Relaxed structures from a DFT study of an O vacancy in amorphous In-Ga-Zn oxide (In:Ga:Zn = 1:3:2)

They can include metastable forms and reference structures, such as a clean host or a free molecule. Learned potentials proposed many of the starting structures, and made any amorphous part.

A periodic cell (Ga36In12O95Zn24, charge +2), relaxed in r2SCAN:
167
Lattice="12.9185 0 0 0 12.9185 0 0 0 12.9185" pbc="T T T"
O 2.503 2.364 0.134
O 4.607 10.602 0.153
O 10.857 12.081 0.222
O 4.904 0.317 0.262
Ga 10.259 4.963 0.32
O 2.186 5.223 0.401
O 6.786 8.313 0.481
O 6.831 3.206 0.698
O 7.327 12.718 0.687
Zn 7.227 6.458 0.758
Ga 11.093 1.847 0.918
O 1.437 7.963 0.899
O 0.686 10.886 1.119
O 11.3 3.696 1.248
O 9.113 9.909 1.162
In 2.807 11.375 1.151
Zn 7.829 1.728 1.349
O 11.563 8.087 1.258
In 9.119 11.953 1.326
O 9.025 5.837 1.396
Ga 12.207 12.002 1.439
Zn 5.644 9.495 1.469
O 12.539 0.896 1.595
O 5.632 5.585 1.576
Zn 1.457 1.619 1.707
Ga 5.801 12.77 1.867
O 9.617 1.351 1.953
Ga 5.784 3.831 2.128
Ga 0.122 7.377 2.061
O 2.635 0.208 2.306
Zn 10.438 9.229 2.343
In 2.32 4.725 2.412
O 4.536 8.318 2.423
O 6.334 1.382 2.695
O 1.001 3.191 2.72
O 5.773 11.136 2.747
O 4.059 3.424 2.829
Ga 12.295 4.042 2.807
O 0.194 5.713 2.787
Ga 5.009 6.659 2.92
O 11.513 10.905 2.893
O 2.611 10.349 2.955
Zn 9.2 6.395 3.198
Zn 2.766 8.35 3.261
Zn 0.624 10.367 3.416
O 8.739 11.814 3.368
O 3.24 6.219 3.522
O 0.696 8.382 3.536
O 6.823 3.862 3.675
O 9.821 8.109 3.762
Zn 10.069 1.85 3.958
O 11.103 3.574 4.126
Zn 4.254 10.454 4.08
Ga 2.428 12.765 4.118
Ga 10.338 11.636 4.207
Ga 6.852 2.125 4.302
O 6.269 6.572 4.259
Zn 7.156 11.142 4.252
Ga 3.77 2.643 4.496
O 11.12 0.301 4.614
O 0.826 11.951 4.609
O 8.943 5.407 4.831
O 3.984 12.159 4.809
O 2.338 1.531 4.868
O 8.447 1.761 5.009
O 3.96 8.817 5.043
Ga 7.124 5.133 5.115
Zn 0.061 7.378 5.056
O 7.349 9.384 5.119
O 5.32 1.894 5.335
Ga 9.118 8.892 5.255
Zn 3.115 5.645 5.45
Ga 10.558 4.752 5.493
O 10.046 10.496 5.611
Ga 12.6 0.008 5.667
In 5.826 8.065 5.746
O 3.178 3.808 5.793
O 11.773 6.1 5.907
O 6.794 12.108 5.938
O 1.557 6.637 6.16
Zn 4.803 0.02 6.295
O 12.706 8.904 6.337
Zn 8.03 0.635 6.546
O 6.279 4.21 6.465
O 4.289 6.691 6.62
O 12.793 1.492 6.666
In 1.84 2.421 6.803
O 9.525 7.958 6.778
In 2.799 8.207 6.763
O 7.029 6.712 6.891
O 2.342 10.277 6.965
O 10.432 3.874 7.094
O 9.775 0.269 7.248
Ga 5.459 2.654 7.173
Zn 0.329 5.54 7.261
Ga 0.566 10.218 7.338
O 12.455 11.781 7.304
O 3.851 1.475 7.444
Ga 6.533 11.044 7.45
In 11.43 7.9 7.623
O 5.643 9.35 7.605
In 10.153 11.212 7.611
In 10.795 1.966 7.726
O 6.848 1.59 7.867
O 0.798 3.852 7.901
In 5.491 5.602 7.899
Ga 8.338 7.314 8.003
O 5.044 12.002 8.033
O 8.12 11.023 8.353
O 4.843 3.731 8.619
Zn 10.619 5.058 8.643
In 3.776 10.45 8.571
Zn 0.159 0.145 8.742
O 10.726 9.546 8.694
O 12.204 6.374 8.76
O 1.603 1.512 8.935
O 3.02 8.44 8.887
Ga 3.298 0.75 9.045
O 9.072 6.028 9.084
O 0.377 9.534 9.108
Ga 5.932 8.554 9.35
O 11.956 1.584 9.44
O 9.287 2.206 9.468
Ga 0.348 2.988 9.495
O 7.734 8.31 9.46
O 2.643 11.982 9.463
Ga 7.569 1.598 9.561
O 5.43 6.79 9.591
O 11.553 4.051 10.025
Ga 1.582 8.464 10.01
Ga 11.715 10.226 10.103
Ga 8.421 11.398 10.133
O 10.246 11.621 10.156
Ga 4.92 3.128 10.322
O 5.104 9.952 10.278
O 12.802 11.84 10.485
O 7.311 12.896 10.461
O 4.107 1.45 10.589
O 6.719 2.862 10.691
Zn 12.711 5.604 10.699
Zn 8.269 6.761 10.677
Ga 10.373 2.869 10.785
O 1.102 3.987 10.852
Ga 1.643 11.528 10.935
O 1.181 7.006 11.035
Zn 11.227 12.844 11.316
Zn 5.056 6.106 11.379
O 2.027 9.757 11.409
O 4.167 4.31 11.467
O 11.942 9.158 11.601
O 7.687 10.543 11.594
O 7.001 5.701 11.813
Zn 4.076 9.253 11.766
O 9.264 7.857 11.947
In 6.082 11.888 11.937
O 10.966 1.675 12.032
Ga 7.435 3.925 12.03
O 9.291 3.898 12.019
Ga 2.436 3.904 12.053
O 3.919 7.42 12.16
Ga 3.461 1.023 12.322
O 11.443 6 12.254
O 2.312 12.506 12.312
Ga 11.019 7.78 12.409
Ga 2.244 6.898 12.565
Ga 8.226 9.164 12.693
Zn 0.509 9.404 12.824

A periodic cell (Ga36In12O95Zn24, charge +2), relaxed in HSE06:
167
Lattice="12.9185 0 0 0 12.9185 0 0 0 12.9185" pbc="T T T"
O 2.511 2.356 0.115
O 4.608 10.613 0.157
O 10.859 12.121 0.25
O 4.923 0.323 0.263
Ga 10.257 4.96 0.326
O 2.207 5.219 0.392
O 6.812 8.331 0.524
O 6.834 3.215 0.706
O 7.337 12.711 0.706
Zn 7.225 6.463 0.754
Ga 11.096 1.841 0.913
O 1.422 7.95 0.883
O 9.152 9.933 1.124
O 0.689 10.899 1.101
O 11.297 3.692 1.248
In 2.802 11.378 1.151
O 11.56 8.079 1.258
In 9.13 11.962 1.338
Zn 7.826 1.732 1.36
O 9.031 5.84 1.398
Ga 12.216 12.01 1.448
Zn 5.626 9.495 1.48
O 12.544 0.901 1.593
O 5.64 5.588 1.592
Zn 1.462 1.624 1.694
O 9.62 1.357 1.949
Ga 5.806 12.769 1.877
Ga 5.787 3.838 2.134
Ga 0.121 7.373 2.056
O 2.634 0.202 2.304
Zn 10.434 9.227 2.337
In 2.322 4.725 2.397
O 4.532 8.304 2.431
O 6.339 1.376 2.703
O 1.011 3.199 2.707
O 4.064 3.432 2.836
Ga 12.302 4.037 2.798
O 0.197 5.704 2.753
O 5.77 11.147 2.761
Ga 5.002 6.651 2.93
O 2.609 10.339 2.936
O 11.528 10.905 2.894
Zn 9.203 6.396 3.205
Zn 2.767 8.342 3.266
Zn 0.635 10.367 3.418
O 8.761 11.788 3.366
O 3.235 6.202 3.518
O 0.694 8.373 3.532
O 6.821 3.858 3.68
O 9.802 8.12 3.76
Zn 10.074 1.842 3.96
O 11.111 3.57 4.117
Zn 4.229 10.46 4.086
Ga 2.426 12.787 4.119
Ga 10.354 11.623 4.21
Ga 6.848 2.127 4.305
O 6.256 6.562 4.27
Zn 7.17 11.136 4.259
Ga 3.774 2.661 4.507
O 11.121 0.286 4.628
O 0.83 11.966 4.6
O 8.946 5.392 4.83
O 3.961 12.159 4.822
O 2.346 1.547 4.87
O 8.441 1.746 5
Ga 7.126 5.132 5.118
Zn 0.061 7.393 5.074
O 3.962 8.815 5.053
O 7.348 9.371 5.118
O 5.321 1.902 5.338
Ga 9.115 8.89 5.262
Ga 10.565 4.738 5.486
Zn 3.099 5.653 5.454
O 10.036 10.498 5.617
Ga 12.608 0.006 5.671
In 5.825 8.06 5.742
O 3.163 3.814 5.795
O 11.777 6.081 5.885
O 6.801 12.099 5.95
O 1.558 6.662 6.178
Zn 4.806 0.018 6.294
O 12.676 8.909 6.349
O 6.285 4.204 6.466
Zn 8.035 0.638 6.551
O 4.29 6.69 6.62
O 12.803 1.49 6.661
In 1.84 2.427 6.801
O 9.522 7.96 6.789
In 2.817 8.204 6.774
O 7.022 6.706 6.882
O 2.332 10.255 6.98
O 10.439 3.857 7.085
Ga 5.474 2.648 7.18
O 9.782 0.273 7.268
Zn 0.313 5.544 7.255
Ga 0.558 10.209 7.348
O 12.468 11.781 7.3
O 3.862 1.476 7.448
Ga 6.532 11.035 7.457
In 11.416 7.917 7.639
O 5.646 9.343 7.592
In 10.142 11.219 7.603
In 10.804 1.964 7.732
O 6.859 1.589 7.882
O 0.804 3.857 7.896
In 5.486 5.592 7.881
Ga 8.325 7.3 7.996
O 5.039 11.982 8.024
O 8.119 11.035 8.361
O 4.866 3.728 8.618
Zn 10.602 5.05 8.635
In 3.77 10.45 8.573
Zn 0.166 0.152 8.736
O 12.174 6.38 8.741
O 10.738 9.579 8.683
O 1.611 1.52 8.918
O 3.014 8.445 8.885
Ga 3.297 0.754 9.04
O 9.056 6.021 9.077
O 0.37 9.526 9.114
Ga 5.913 8.535 9.328
O 11.969 1.593 9.424
O 7.712 8.295 9.444
O 9.291 2.206 9.481
Ga 0.351 2.996 9.483
O 2.644 11.986 9.46
Ga 7.576 1.602 9.575
O 5.422 6.772 9.566
O 11.546 4.052 10.02
Ga 1.582 8.465 10.01
Ga 11.713 10.234 10.111
Ga 8.417 11.4 10.14
O 10.239 11.608 10.191
Ga 4.924 3.124 10.317
O 5.087 9.923 10.252
O 12.807 11.842 10.486
O 7.316 12.9 10.477
O 4.105 1.452 10.584
O 6.718 2.86 10.702
Zn 12.7 5.602 10.703
Zn 8.267 6.768 10.672
Ga 10.371 2.879 10.793
O 1.093 3.98 10.854
Ga 1.648 11.532 10.933
O 1.183 7.005 11.026
Zn 11.227 12.844 11.327
O 4.155 4.305 11.444
Zn 5.04 6.103 11.355
O 2.021 9.762 11.401
O 11.932 9.157 11.602
O 7.663 10.54 11.587
O 6.995 5.701 11.812
Zn 4.075 9.265 11.762
O 9.257 7.871 11.941
O 10.975 1.685 12.027
Ga 2.435 3.899 12.044
Ga 7.431 3.93 12.035
O 9.286 3.898 12.027
In 6.109 11.908 11.968
O 3.911 7.424 12.145
Ga 3.476 1.017 12.317
O 11.422 6.006 12.252
O 2.338 12.496 12.306
Ga 11.007 7.784 12.413
Ga 2.243 6.895 12.556
Ga 8.225 9.176 12.694
Zn 0.507 9.403 12.82

A periodic cell (Ga36In12O95Zn24, charge +2), relaxed in r2SCAN:
167
Lattice="12.9185 0 0 0 12.9185 0 0 0 12.9185" pbc="T T T"
O 4.888 0.2 0.138
O 2.5 2.326 0.122
Ga 10.264 4.877 0.26
O 4.604 10.537 0.291
O 10.768 11.838 0.266
O 2.131 5.184 0.376
Zn 4.79 8.651 0.464
O 7.323 12.661 0.628
O 6.815 3.166 0.655
O 6.776 8.204 0.688
Zn 7.266 6.298 0.754
Ga 11.043 1.807 0.91
O 1.411 7.919 0.898
In 2.784 11.273 1.085
O 11.308 3.64 1.212
O 0.629 10.81 1.216
Zn 7.751 1.624 1.263
O 11.528 8.063 1.261
O 9.053 5.732 1.386
In 9.043 11.902 1.382
O 12.48 0.82 1.55
O 8.728 9.806 1.508
Ga 12.139 11.93 1.477
O 5.63 5.521 1.576
Zn 1.419 1.542 1.658
Ga 5.789 12.611 1.729
O 9.565 1.329 1.933
Ga 5.74 3.741 2.073
Ga 0.104 7.346 2.068
O 2.575 0.11 2.269
Zn 10.406 9.193 2.346
In 2.273 4.694 2.382
O 4.827 8.338 2.465
Zn 6.708 9.259 2.485
O 6.222 1.279 2.611
O 0.974 3.128 2.682
O 4.015 3.417 2.804
Ga 12.274 3.985 2.793
O 0.172 5.662 2.764
Ga 5.022 6.58 2.929
O 2.649 10.212 2.896
O 11.402 10.855 2.915
O 5.885 11.111 2.852
Zn 9.252 6.276 3.185
Zn 2.82 8.296 3.319
Zn 0.66 10.314 3.372
O 8.696 11.937 3.425
O 3.216 6.256 3.452
O 0.662 8.344 3.542
O 6.79 3.752 3.618
O 9.854 7.999 3.746
Zn 10.006 1.802 3.932
Zn 4.29 10.442 3.99
O 11.062 3.543 4.107
Ga 2.395 12.73 4.086
Ga 6.784 1.991 4.21
Ga 10.289 11.637 4.236
O 6.231 6.48 4.302
Zn 7.163 11.305 4.391
Ga 3.724 2.623 4.466
O 11.111 0.284 4.602
O 7.278 9.24 4.591
O 0.794 11.9 4.569
O 2.312 1.49 4.844
O 8.907 5.336 4.826
O 3.93 12.101 4.803
O 8.372 1.699 4.979
Ga 7.093 4.994 5.04
O 3.956 8.81 5.027
Zn 12.914 7.399 5.074
Ga 9.053 8.839 5.151
O 5.279 1.882 5.308
Zn 3.054 5.665 5.431
Ga 10.532 4.703 5.501
O 9.848 10.486 5.592
O 3.069 3.821 5.695
In 5.803 8.053 5.743
Ga 12.585 12.875 5.66
O 11.711 6.088 5.917
O 6.723 12.09 6.061
O 1.52 6.678 6.16
Zn 4.7 0.027 6.273
O 12.56 8.908 6.323
O 6.259 4.211 6.467
Zn 7.988 0.653 6.577
O 12.749 1.47 6.623
O 4.247 6.675 6.607
O 9.405 8.024 6.748
In 1.787 2.409 6.763
In 2.805 8.216 6.795
O 6.966 6.793 6.967
O 2.275 10.247 6.989
O 10.38 3.832 7.103
O 9.741 0.212 7.206
Ga 5.444 2.649 7.165
Zn 0.316 5.554 7.263
Ga 0.491 10.165 7.343
O 12.405 11.751 7.297
O 3.801 1.522 7.41
In 11.329 7.834 7.605
O 5.613 9.378 7.594
Ga 6.407 11.119 7.63
In 10.063 11.153 7.619
In 10.77 1.907 7.687
O 6.795 1.558 7.883
O 0.758 3.846 7.864
In 5.465 5.62 7.908
Ga 8.279 7.41 8.051
O 4.874 12.08 8.063
O 8.049 10.986 8.404
O 4.835 3.742 8.608
Zn 10.577 5.018 8.659
O 10.664 9.49 8.685
In 3.686 10.465 8.653
Zn 0.116 0.102 8.772
O 12.169 6.342 8.751
O 1.553 1.493 8.876
O 3.035 8.455 8.926
Ga 3.259 0.72 8.993
O 9.129 6.151 9.085
O 0.329 9.462 9.101
O 11.913 1.584 9.421
Ga 5.852 8.605 9.412
O 9.239 2.099 9.454
Ga 0.326 2.971 9.455
O 7.665 8.335 9.546
O 2.508 11.991 9.46
Ga 7.518 1.487 9.59
O 5.376 6.818 9.609
O 11.518 4.016 10.032
Ga 1.604 8.501 10.072
Ga 11.68 10.155 10.087
O 5.193 10.15 10.209
Ga 8.36 11.321 10.201
O 10.178 11.532 10.174
Ga 4.885 3.089 10.298
O 4.034 1.435 10.544
O 12.712 11.807 10.476
O 7.206 12.782 10.454
Ga 10.395 2.731 10.73
O 6.683 2.805 10.666
Zn 12.719 5.586 10.668
Zn 8.25 6.774 10.694
O 1.085 3.956 10.82
O 1.229 6.968 11.01
Ga 1.556 11.512 10.961
O 4.142 4.273 11.448
Zn 5.027 6.055 11.355
Zn 11.134 12.687 11.398
O 1.849 9.772 11.453
O 11.864 9.116 11.61
O 7.677 10.465 11.693
O 7.008 5.649 11.791
In 5.829 11.564 11.771
O 10.897 1.543 12.034
O 9.295 3.807 11.975
Ga 2.41 3.864 12.037
Ga 7.441 3.858 11.979
O 9.205 7.815 12.072
O 11.427 5.96 12.223
Ga 3.433 0.97 12.289
O 3.983 7.313 12.331
O 2.215 12.505 12.329
Ga 10.993 7.723 12.413
Ga 2.247 6.879 12.557
Ga 8.163 9.113 12.799
Zn 0.456 9.374 12.834

A periodic cell (Ga36In12O95Zn24, charge +2), relaxed in HSE06:
167
Lattice="12.9185 0 0 0 12.9185 0 0 0 12.9185" pbc="T T T"
O 4.904 0.169 0.126
O 2.518 2.315 0.104
Ga 10.259 4.878 0.267
O 4.581 10.519 0.279
O 10.778 11.872 0.29
O 2.145 5.174 0.37
Zn 4.783 8.634 0.469
O 7.351 12.674 0.645
O 6.817 3.173 0.663
O 6.785 8.222 0.719
Zn 7.263 6.305 0.752
Ga 11.054 1.809 0.905
O 1.397 7.905 0.876
In 2.787 11.276 1.089
O 11.309 3.643 1.212
O 0.636 10.817 1.207
Zn 7.762 1.632 1.274
O 11.528 8.054 1.263
O 9.055 5.739 1.388
In 9.057 11.91 1.389
O 12.489 0.825 1.546
O 8.766 9.827 1.481
Ga 12.153 11.938 1.487
Zn 1.429 1.547 1.644
O 5.639 5.522 1.594
Ga 5.816 12.613 1.723
O 9.582 1.342 1.934
Ga 5.744 3.745 2.081
Ga 0.109 7.344 2.063
O 2.575 0.106 2.267
Zn 10.413 9.193 2.345
In 2.277 4.694 2.37
O 4.81 8.317 2.468
Zn 6.673 9.256 2.499
O 6.227 1.276 2.616
O 0.985 3.138 2.668
O 0.177 5.658 2.742
O 4.02 3.423 2.811
Ga 12.283 3.985 2.786
Ga 5.014 6.566 2.943
O 2.652 10.21 2.889
O 11.42 10.855 2.921
O 5.886 11.117 2.851
Zn 9.255 6.278 3.192
Zn 2.827 8.295 3.33
Zn 0.673 10.315 3.369
O 8.72 11.921 3.423
O 3.213 6.237 3.455
O 0.669 8.336 3.537
O 6.785 3.751 3.627
O 9.834 8.011 3.747
Zn 10.013 1.794 3.933
Zn 4.271 10.454 4.001
O 11.075 3.543 4.1
Ga 2.396 12.748 4.084
Ga 6.779 1.994 4.213
Ga 10.305 11.624 4.24
O 6.221 6.474 4.313
Zn 7.18 11.303 4.387
Ga 3.726 2.637 4.476
O 11.112 0.27 4.622
O 7.273 9.235 4.603
O 0.801 11.915 4.562
O 2.32 1.501 4.848
O 8.91 5.32 4.823
O 3.918 12.11 4.809
O 8.366 1.688 4.97
Ga 7.096 4.994 5.045
O 3.961 8.809 5.037
Zn 0.005 7.407 5.087
Ga 9.048 8.838 5.16
O 5.279 1.892 5.314
Zn 3.043 5.67 5.443
Ga 10.541 4.691 5.496
O 9.842 10.485 5.598
O 3.054 3.823 5.698
In 5.798 8.047 5.745
Ga 12.595 12.876 5.664
O 11.715 6.075 5.902
O 6.737 12.084 6.062
O 1.524 6.695 6.182
Zn 4.704 0.032 6.273
O 12.549 8.909 6.33
O 6.262 4.212 6.469
Zn 7.992 0.66 6.58
O 12.758 1.474 6.617
O 4.246 6.677 6.614
In 1.785 2.414 6.763
O 9.404 8.018 6.756
In 2.817 8.215 6.807
O 6.958 6.791 6.959
O 2.266 10.227 7
O 10.387 3.817 7.094
O 9.745 0.217 7.228
Ga 5.455 2.649 7.173
Zn 0.299 5.556 7.263
O 12.422 11.755 7.291
O 3.807 1.526 7.417
Ga 0.484 10.16 7.351
In 11.322 7.854 7.608
O 5.623 9.373 7.584
Ga 6.411 11.112 7.624
In 10.043 11.16 7.614
In 10.777 1.906 7.691
O 6.801 1.561 7.895
O 0.767 3.851 7.864
In 5.463 5.619 7.898
Ga 8.27 7.391 8.045
O 4.876 12.06 8.046
O 8.046 10.998 8.414
O 4.854 3.746 8.608
In 3.68 10.473 8.647
Zn 10.558 5.014 8.653
O 12.135 6.35 8.735
O 10.68 9.524 8.668
Zn 0.118 0.106 8.768
O 1.554 1.499 8.865
O 3.034 8.471 8.925
Ga 3.251 0.732 8.994
O 9.095 6.127 9.081
O 0.322 9.456 9.103
O 11.92 1.592 9.405
Ga 0.324 2.976 9.447
Ga 5.845 8.601 9.39
O 9.237 2.093 9.472
O 7.653 8.324 9.528
O 2.518 11.997 9.462
Ga 7.517 1.484 9.603
O 5.372 6.817 9.589
O 11.507 4.014 10.024
Ga 1.603 8.503 10.068
Ga 11.676 10.162 10.093
O 5.184 10.144 10.19
Ga 8.351 11.328 10.212
O 10.168 11.517 10.212
Ga 4.888 3.087 10.292
O 4.034 1.438 10.54
O 12.715 11.81 10.473
O 7.194 12.78 10.461
Ga 10.387 2.741 10.737
O 6.679 2.804 10.676
Zn 12.704 5.584 10.67
Zn 8.247 6.781 10.691
O 1.071 3.944 10.827
O 1.234 6.964 10.995
Ga 1.558 11.515 10.956
Zn 5.015 6.053 11.333
O 4.125 4.272 11.422
O 1.835 9.776 11.44
Zn 11.135 12.689 11.408
O 11.852 9.116 11.611
O 7.646 10.455 11.686
O 7.002 5.649 11.793
In 5.802 11.526 11.758
O 10.911 1.556 12.03
O 9.288 3.808 11.986
Ga 2.407 3.854 12.028
Ga 7.436 3.861 11.984
O 9.194 7.829 12.071
O 11.402 5.968 12.217
Ga 3.454 0.956 12.285
O 3.976 7.3 12.329
O 2.239 12.492 12.322
Ga 10.979 7.729 12.42
Ga 2.241 6.868 12.546
Ga 8.159 9.126 12.807
Zn 0.456 9.374 12.827

A periodic cell (Ga36In12O95Zn24, charge +2), relaxed in r2SCAN:
167
Lattice="12.9185 0 0 0 12.9185 0 0 0 12.9185" pbc="T T T"
O 2.534 2.439 0.204
O 4.571 10.611 0.157
O 4.869 0.319 0.318
Ga 10.262 4.972 0.304
O 10.858 12.09 0.255
O 2.145 5.22 0.363
O 6.753 8.298 0.518
O 6.872 3.211 0.697
O 7.308 12.71 0.69
Zn 7.247 6.453 0.815
Ga 11.054 1.821 0.905
O 1.392 7.867 1.012
O 0.682 10.919 1.041
O 11.611 8.357 1.094
In 2.773 11.429 1.142
O 11.252 3.654 1.209
O 9.048 9.933 1.162
Zn 7.828 1.711 1.344
In 9.11 11.972 1.343
O 9.056 5.853 1.391
Zn 5.606 9.496 1.485
Ga 12.223 12.02 1.458
O 12.518 0.926 1.621
O 5.603 5.57 1.607
Zn 1.378 1.715 1.752
Ga 5.807 12.755 1.902
O 9.602 1.314 1.965
Ga 12.813 7.374 2.063
Ga 5.894 3.838 2.156
In 2.616 4.561 2.245
O 2.521 0.25 2.304
Zn 10.406 9.287 2.309
O 4.455 8.283 2.367
O 0.955 3.444 2.639
O 6.38 1.356 2.721
O 4.182 3.307 2.842
Ga 12.169 4.112 2.783
O 11.984 5.942 2.799
Zn 2.589 8.313 2.831
O 5.749 11.112 2.755
O 2.546 10.325 2.911
O 11.541 10.92 2.906
Ga 4.968 6.666 2.954
Zn 9.629 6.342 3.163
O 8.738 11.789 3.382
O 3.184 6.14 3.452
O 0.617 8.334 3.502
Zn 0.59 10.343 3.488
O 6.908 3.842 3.695
O 9.967 8.142 3.756
Zn 10.072 1.821 3.983
Zn 4.146 10.415 4.098
Ga 2.389 12.799 4.115
O 11.116 3.5 4.168
Zn 7.145 11.091 4.25
Ga 10.337 11.623 4.22
Ga 6.884 2.108 4.327
O 6.214 6.534 4.282
Ga 3.813 2.62 4.545
O 11.123 0.28 4.632
O 0.827 11.941 4.648
O 3.965 12.18 4.746
O 2.312 1.579 4.837
O 9.012 5.434 4.798
O 8.463 1.721 5.048
Ga 7.19 5.156 5.112
Zn 0.007 7.374 5.057
O 4.03 8.813 5.069
O 7.39 9.329 5.074
Ga 9.159 8.859 5.226
O 5.348 1.857 5.354
Zn 3.098 5.64 5.409
Ga 10.577 4.722 5.507
O 10.05 10.482 5.616
Ga 12.589 12.917 5.699
O 3.228 3.806 5.816
In 5.851 8.055 5.753
O 6.773 12.063 5.938
O 11.774 6.08 5.96
O 1.548 6.64 6.119
O 12.691 8.912 6.32
Zn 4.776 12.894 6.282
O 6.328 4.186 6.452
Zn 8.01 0.585 6.563
O 4.279 6.661 6.61
O 12.797 1.493 6.677
In 2.813 8.202 6.718
In 1.848 2.424 6.811
O 9.534 7.943 6.77
O 7.052 6.683 6.875
O 2.345 10.278 6.934
O 10.419 3.863 7.113
Ga 5.482 2.638 7.174
O 9.765 0.247 7.257
Zn 0.355 5.554 7.27
Ga 0.571 10.22 7.314
O 12.448 11.777 7.317
O 3.839 1.452 7.443
Ga 6.511 11.023 7.465
In 11.434 7.893 7.623
O 5.645 9.327 7.609
In 10.128 11.192 7.605
In 10.772 1.951 7.724
O 6.839 1.552 7.884
O 0.813 3.861 7.9
In 5.493 5.579 7.869
Ga 8.344 7.311 7.998
O 5.016 11.979 8.025
O 8.098 11.027 8.363
O 4.853 3.712 8.609
Zn 10.625 5.064 8.641
In 3.747 10.429 8.571
O 10.712 9.538 8.68
Zn 0.151 0.146 8.755
O 12.221 6.382 8.776
O 1.595 1.513 8.945
O 2.979 8.426 8.868
Ga 3.286 0.742 9.059
O 9.085 6.041 9.094
O 0.38 9.559 9.083
Ga 5.91 8.53 9.346
O 11.941 1.592 9.436
O 7.715 8.3 9.448
O 9.273 2.197 9.463
Ga 0.33 2.991 9.477
O 2.635 11.971 9.483
Ga 7.561 1.586 9.575
O 5.424 6.759 9.581
O 11.548 4.056 10.029
Ga 1.552 8.477 10.011
Ga 11.714 10.242 10.062
Ga 8.393 11.386 10.147
O 10.22 11.602 10.17
Ga 4.92 3.131 10.318
O 5.068 9.918 10.269
O 12.789 11.851 10.485
O 7.291 12.892 10.483
O 4.081 1.469 10.614
O 6.715 2.863 10.699
Zn 12.694 5.618 10.699
Zn 8.23 6.755 10.672
Ga 10.369 2.861 10.772
O 1.079 3.984 10.84
Ga 1.626 11.528 10.959
O 1.159 7.023 11.053
Zn 11.204 12.816 11.33
Zn 5.045 6.124 11.387
O 1.991 9.751 11.436
O 4.159 4.32 11.454
O 11.958 9.122 11.496
O 7.629 10.525 11.588
O 6.983 5.712 11.843
Zn 4.039 9.261 11.768
O 9.215 7.872 11.936
O 10.914 1.648 12.021
Ga 2.426 3.911 12.004
Ga 7.445 3.94 12.019
O 9.295 3.928 11.978
In 6.055 11.898 11.964
O 3.89 7.425 12.182
O 11.452 6.04 12.274
Ga 10.976 7.812 12.329
O 2.291 12.561 12.302
Ga 3.45 1.064 12.363
Ga 2.21 6.913 12.574
Ga 8.171 9.163 12.704
Zn 0.405 9.374 12.873
